Relaxed structures: Im-3m W(110) on Pm-3m TaIr3(110)

6 cells of W(110) on 2 of TaIr3(110), with [1-1-1] along [1-10]; the film is strained by +0.4% and +0.4% in the plane and −0.2% along its normal. The learned potential PET-MAD placed the film on the substrate, for up to three pairs of terminations. DFT then relaxed up to 6 Å on each side of the interface, with the rest of the substrate held and the rest of the film rigid, and the same atoms of each slab alone.

The interface (Ir30Ta10W36), relaxed in r2SCAN+rVV10:
76
Lattice="0 5.4956 0 -7.772 0 0 0 0 38.4" pbc="T T F"
Ir -3.886 5.491 6.535
Ir 0 5.491 6.535
Ta -7.771 2.75 6.562
Ta -3.885 2.75 6.562
Ir -5.83 1.389 7.714
Ir -1.944 1.389 7.714
Ir -5.829 4.103 7.715
Ir -1.943 4.103 7.715
Ta -3.888 0 9.151
Ta -0.002 0 9.151
Ir -3.887 2.747 9.152
Ir -0.001 2.747 9.152
Ir -5.829 1.374 10.534
Ir -1.943 1.374 10.534
Ir -5.829 4.12 10.536
Ir -1.943 4.12 10.536
Ir -3.886 0 11.915
Ir 0 0 11.915
Ta -3.886 2.748 11.915
Ta 0 2.748 11.915
Ir -5.829 1.374 13.289
Ir -1.943 1.374 13.289
Ir -5.829 4.122 13.289
Ir -1.943 4.122 13.289
Ta -3.886 0 14.705
Ta 0 0 14.702
Ir -3.886 2.748 14.665
Ir 0 2.748 14.666
Ir -5.841 1.387 16.021
Ir -1.927 1.375 16.016
Ir -5.845 4.122 16.016
Ir -1.931 4.109 16.021
Ir -3.886 0.001 17.355
Ir 0 0 17.385
Ta -3.886 2.749 17.444
Ta 0 2.748 17.563
Ir -5.803 1.191 18.741
Ir -2.003 1.491 18.733
Ir -5.77 4.007 18.734
Ir -1.969 4.306 18.74
W -3.89 1.393 20.737
W -3.887 4.109 20.739
W -6.505 2.397 20.833
W -1.273 3.103 20.834
W -1.286 0.353 20.893
W -6.493 5.147 20.892
W -5.182 0.486 23.016
W -2.6 2.267 23.02
W -5.179 3.234 23.019
W -2.596 5.015 23.017
W -0.005 1.384 23.071
W -0.001 4.117 23.071
W -1.306 0.46 25.267
W -3.888 1.376 25.256
W -6.473 2.292 25.265
W -1.306 3.209 25.265
W -3.891 4.125 25.256
W -6.473 5.041 25.267
W -5.185 0.461 27.488
W -0.003 1.377 27.488
W -2.594 2.293 27.488
W -5.185 3.209 27.488
W -0.003 4.125 27.488
W -2.594 5.04 27.488
W -1.295 0.462 29.709
W -3.886 1.378 29.709
W -6.476 2.294 29.709
W -1.295 3.21 29.709
W -3.886 4.126 29.709
W -6.476 5.042 29.709
W -5.178 0.462 31.852
W -7.769 1.378 31.852
W -2.587 2.294 31.852
W -5.178 3.21 31.852
W -7.769 4.125 31.852
W -2.587 5.041 31.852

The strained slab of Im-3m W(110) alone (W36), relaxed in r2SCAN+rVV10:
36
Lattice="0 5.4956 0 -7.772 0 0 0 0 24" pbc="T T F"
W -1.301 0.464 6.502
W -3.892 1.38 6.502
W -6.483 2.296 6.502
W -1.301 3.211 6.502
W -3.892 4.127 6.502
W -6.483 5.043 6.502
W -5.188 0.463 8.649
W -0.007 1.379 8.649
W -2.598 2.295 8.649
W -5.188 3.21 8.649
W -0.007 4.126 8.649
W -2.597 5.042 8.649
W -1.303 0.463 10.896
W -3.893 1.379 10.896
W -6.484 2.295 10.896
W -1.302 3.211 10.896
W -3.893 4.127 10.896
W -6.484 5.042 10.896
W -5.189 0.463 13.117
W -0.008 1.379 13.117
W -2.599 2.295 13.117
W -5.189 3.211 13.117
W -0.008 4.127 13.117
W -2.599 5.042 13.117
W -1.3 0.464 15.337
W -3.89 1.38 15.337
W -6.481 2.296 15.337
W -1.3 3.212 15.337
W -3.89 4.128 15.337
W -6.481 5.043 15.337
W -5.183 0.464 17.481
W -0.001 1.38 17.481
W -2.592 2.296 17.481
W -5.183 3.211 17.481
W -0.001 4.127 17.481
W -2.592 5.043 17.481

The interface (Ir30Ta10W36), relaxed in r2SCAN+rVV10:
76
Lattice="0 5.4956 0 -7.772 0 0 0 0 40.32" pbc="T T F"
Ir -5.829 1.356 7.429
Ir -1.943 1.356 7.429
Ir -5.826 4.144 7.427
Ir -1.94 4.144 7.427
Ta -3.885 0.003 8.602
Ta 0.001 0.003 8.602
Ir -7.769 2.75 8.711
Ir -3.883 2.75 8.711
Ir -5.827 1.372 10.068
Ir -1.941 1.372 10.068
Ir -5.83 4.121 10.069
Ir -1.944 4.121 10.069
Ir -3.886 0.001 11.427
Ir 0 0.001 11.427
Ta -3.887 2.749 11.41
Ta -0.001 2.749 11.41
Ir -5.829 1.374 12.803
Ir -1.943 1.374 12.803
Ir -5.829 4.122 12.803
Ir -1.943 4.122 12.803
Ta -3.886 0 14.177
Ta 0 0 14.177
Ir -3.886 2.748 14.177
Ir 0 2.748 14.177
Ir -5.829 1.373 15.557
Ir -1.948 1.376 15.562
Ir -5.828 4.123 15.559
Ir -1.947 4.122 15.56
Ir -3.89 0.014 16.903
Ta -0.005 2.717 16.885
Ta -3.884 2.769 16.938
Ir 0 5.482 16.905
Ir -5.857 1.376 18.337
Ir -1.952 1.387 18.34
Ir -5.816 4.102 18.343
Ir -1.931 4.096 18.334
Ta -3.916 5.364 19.543
Ta -7.759 0.147 19.563
Ir -3.944 2.62 19.732
Ir -7.745 2.906 19.684
W -5.565 1.336 21.659
W -5.568 4.109 21.658
W -2.852 3.333 21.838
W -2.861 0.556 21.877
W -0.363 2.17 21.958
W -0.374 4.947 22.018
W -4.246 2.3 23.982
W -6.778 3.167 24.043
W -4.242 5.039 24
W -6.787 0.431 24.069
W -1.652 1.355 24.122
W -1.641 4.093 24.127
W -2.942 0.446 26.28
W -5.513 1.358 26.274
W -0.327 2.27 26.299
W -2.945 3.188 26.287
W -5.511 4.104 26.275
W -0.331 5.013 26.288
W -6.815 0.44 28.509
W -1.634 1.356 28.509
W -4.225 2.272 28.509
W -6.815 3.188 28.509
W -1.634 4.104 28.509
W -4.225 5.02 28.509
W -2.926 0.441 30.731
W -5.516 1.357 30.731
W -0.335 2.273 30.731
W -2.926 3.189 30.731
W -5.516 4.105 30.731
W -0.335 5.021 30.731
W -6.809 0.441 32.874
W -1.628 1.357 32.874
W -4.218 2.273 32.874
W -6.809 3.189 32.874
W -1.628 4.105 32.874
W -4.218 5.021 32.874
